Relaxed structures: LaRhAl4Si2

In LaRhAl4Si2, one Al atom in 16 was replaced by Zn, In or Sn. All runs used one cell of 32 atoms, in which the atoms and the lattice relaxed.

LaRhAl4Si2 (P4/mmm), relaxed in r2SCAN:
{"group": "P4/mmm", "cell": {"a": 4.246, "c": 8.052}, "sites": [["Al", "4i", 0, 0.5, 0.3341], ["La", "1a", 0, 0, 0], ["Rh", "1b", 0, 0, 0.5], ["Si", "2h", 0.5, 0.5, 0.1439]]}

Zn substituting for Al in LaRhAl4Si2 (P4/mmm), 1 in 16, relaxed in r2SCAN:
32
Lattice="0 8.4906 0 -8.4501 0 0 4.2251 4.2453 8.0873" pbc="T T T"
La 0 4.25 0.009
La 0 8.486 0.009
Si -6.349 2.123 1.172
Si -2.101 2.123 1.172
Si -6.339 6.368 1.16
Si -2.111 6.368 1.16
Zn 0 2.123 2.626
Al -4.225 2.123 2.697
Al -6.354 4.236 2.709
Al -2.096 4.236 2.709
Al -4.225 6.368 2.703
Al 0 6.368 2.709
Al -6.354 8.5 2.709
Al -2.096 8.5 2.709
Rh -4.225 4.244 4.04
Rh -4.225 8.492 4.04
Rh 0 4.286 4.078
Rh 0 8.45 4.078
Al 0 10.613 5.298
Al -2.117 4.25 5.393
Al 2.117 4.25 5.393
Al -4.225 6.368 5.382
Al 0 6.368 5.399
Al -2.117 8.486 5.393
Al 2.117 8.486 5.393
Al -4.225 10.613 5.379
Si -2.113 6.368 6.939
Si 2.113 6.368 6.939
Si -2.099 10.613 6.92
Si 2.099 10.613 6.92
La 0 4.246 8.079
La 0 8.49 8.079

Zn substituting for Al in LaRhAl4Si2 (P4/mmm), 1 in 16, relaxed in PBEsol:
32
Lattice="0 8.4402 0 -8.3965 0 0 4.1982 4.2201 8.0514" pbc="T T T"
La 0 4.226 0.006
La 0 8.434 0.006
Si -6.314 2.11 1.167
Si -2.082 2.11 1.167
Si -6.299 6.33 1.154
Si -2.097 6.33 1.154
Zn 0 2.11 2.604
Al -4.198 2.11 2.674
Al -6.315 4.21 2.686
Al -2.081 4.21 2.686
Al -4.198 6.33 2.679
Al 0 6.33 2.686
Al -6.315 8.45 2.686
Al -2.081 8.45 2.686
Rh -4.198 4.219 4.021
Rh -4.198 8.441 4.021
Rh 0 4.258 4.059
Rh 0 8.402 4.059
Al 0 10.55 5.285
Al -2.104 4.225 5.382
Al 2.104 4.225 5.382
Al -4.198 6.33 5.368
Al 0 6.33 5.388
Al -2.104 8.435 5.382
Al 2.104 8.435 5.382
Al -4.198 10.55 5.366
Si -2.1 6.33 6.909
Si 2.1 6.33 6.909
Si -2.083 10.55 6.888
Si 2.083 10.55 6.888
La 0 4.22 8.049
La 0 8.44 8.049

In substituting for Al in LaRhAl4Si2 (P4/mmm), 1 in 16, relaxed in r2SCAN:
32
Lattice="0 8.5516 0 -8.5104 0 0 4.2552 4.2758 8.0913" pbc="T T T"
Si -6.292 2.138 1.131
Si -2.218 2.138 1.131
Si -6.388 6.414 1.164
Si -2.122 6.414 1.164
In 0 2.138 2.62
Al -4.255 2.138 2.723
Al -6.372 4.314 2.715
Al -2.138 4.314 2.715
Al -4.255 6.414 2.707
Al 0 6.414 2.724
Al -6.372 8.513 2.715
Al -2.138 8.513 2.715
Rh -4.255 4.276 4.057
Rh 0 4.327 4.107
Rh 0 8.501 4.107
Rh -4.255 8.551 4.057
Al -2.131 4.276 5.397
Al 2.131 4.276 5.397
Al -4.255 6.414 5.381
Al 0 6.414 5.409
Al -2.131 8.551 5.397
Al 2.131 8.551 5.397
Al -4.255 10.689 5.386
Al 0 10.689 5.409
Si -2.131 6.414 6.921
Si 2.131 6.414 6.921
Si -2.129 10.689 6.929
Si 2.129 10.689 6.929
La -4.255 4.258 8.051
La 0 4.262 8.06
La -4.255 8.57 8.051
La 0 8.565 8.06

In substituting for Al in LaRhAl4Si2 (P4/mmm), 1 in 16, relaxed in PBEsol:
32
Lattice="0 8.5062 0 -8.4645 0 0 4.2322 4.2531 8.044" pbc="T T T"
Si -6.253 2.127 1.125
Si -2.211 2.127 1.125
Si -6.353 6.38 1.155
Si -2.111 6.38 1.155
In 0 2.127 2.588
Al -4.232 2.127 2.701
Al -6.339 4.287 2.685
Al -2.125 4.287 2.685
Al -4.232 6.38 2.677
Al 0 6.38 2.695
Al -6.339 8.473 2.685
Al -2.125 8.473 2.685
Rh -4.232 4.254 4.032
Rh -4.232 8.505 4.032
Rh 0 4.301 4.081
Rh 0 8.458 4.081
Al -2.12 4.253 5.379
Al 2.12 4.253 5.379
Al -4.232 6.38 5.362
Al 0 6.38 5.392
Al -2.12 8.506 5.379
Al 2.12 8.506 5.379
Al -4.232 10.633 5.37
Al 0 10.633 5.383
Si -2.122 6.38 6.88
Si 2.122 6.38 6.88
Si -2.117 10.633 6.887
Si 2.117 10.633 6.887
La -4.232 4.234 8.009
La 0 4.238 8.016
La -4.232 8.526 8.009
La 0 8.521 8.016

Sn substituting for Al in LaRhAl4Si2 (P4/mmm), 1 in 16, relaxed in r2SCAN:
32
Lattice="0 8.563 0 -8.5751 0 0 4.2875 4.2815 8.0238" pbc="T T T"
Si -6.307 2.141 1.136
Si -2.268 2.141 1.136
Si -6.43 6.422 1.16
Si -2.145 6.422 1.16
Sn 0 2.141 2.575
Al -4.288 2.141 2.709
Al -6.399 4.328 2.686
Al -2.176 4.328 2.686
Al -4.288 6.422 2.683
Al 0 6.422 2.676
Al -6.399 8.517 2.686
Al -2.176 8.517 2.686
Rh -4.288 4.285 4.035
Rh 0 4.307 4.041
Rh 0 8.538 4.041
Rh -4.288 8.559 4.035
Al 0 6.422 5.341
Al -2.143 4.281 5.353
Al 2.143 4.281 5.353
Al -4.288 6.422 5.35
Al -2.143 8.563 5.353
Al 2.143 8.563 5.353
Al -4.288 10.704 5.358
Al 0 10.704 5.391
Si -2.141 6.422 6.861
Si 2.141 6.422 6.861
Si -2.15 10.704 6.87
Si 2.15 10.704 6.87
La -4.288 4.275 7.988
La 0 4.279 8.006
La -4.288 8.57 7.988
La 0 8.566 8.006

Sn substituting for Al in LaRhAl4Si2 (P4/mmm), 1 in 16, relaxed in PBEsol:
32
Lattice="0 8.521 0 -8.5236 0 0 4.2618 4.2605 7.9812" pbc="T T T"
Si -6.262 2.13 1.128
Si -2.261 2.13 1.128
Si -6.39 6.391 1.151
Si -2.134 6.391 1.151
Sn 0 2.13 2.547
Al -4.262 2.13 2.693
Al -6.362 4.303 2.658
Al -2.162 4.303 2.658
Al -4.262 6.391 2.657
Al 0 6.391 2.65
Al -6.362 8.479 2.658
Al -2.162 8.479 2.658
Rh -4.262 4.264 4.014
Rh 0 4.285 4.017
Rh -4.262 8.518 4.014
Rh 0 8.497 4.017
Al -2.129 4.26 5.335
Al 2.129 4.26 5.335
Al -4.262 6.391 5.333
Al 0 6.391 5.324
Al -2.129 8.522 5.335
Al 2.129 8.522 5.335
Al -4.262 10.651 5.345
Al 0 10.651 5.369
Si -2.131 6.391 6.825
Si 2.131 6.391 6.825
Si -2.138 10.651 6.834
Si 2.138 10.651 6.834
La -4.262 4.25 7.954
La 0 4.254 7.964
La -4.262 8.531 7.954
La 0 8.527 7.964
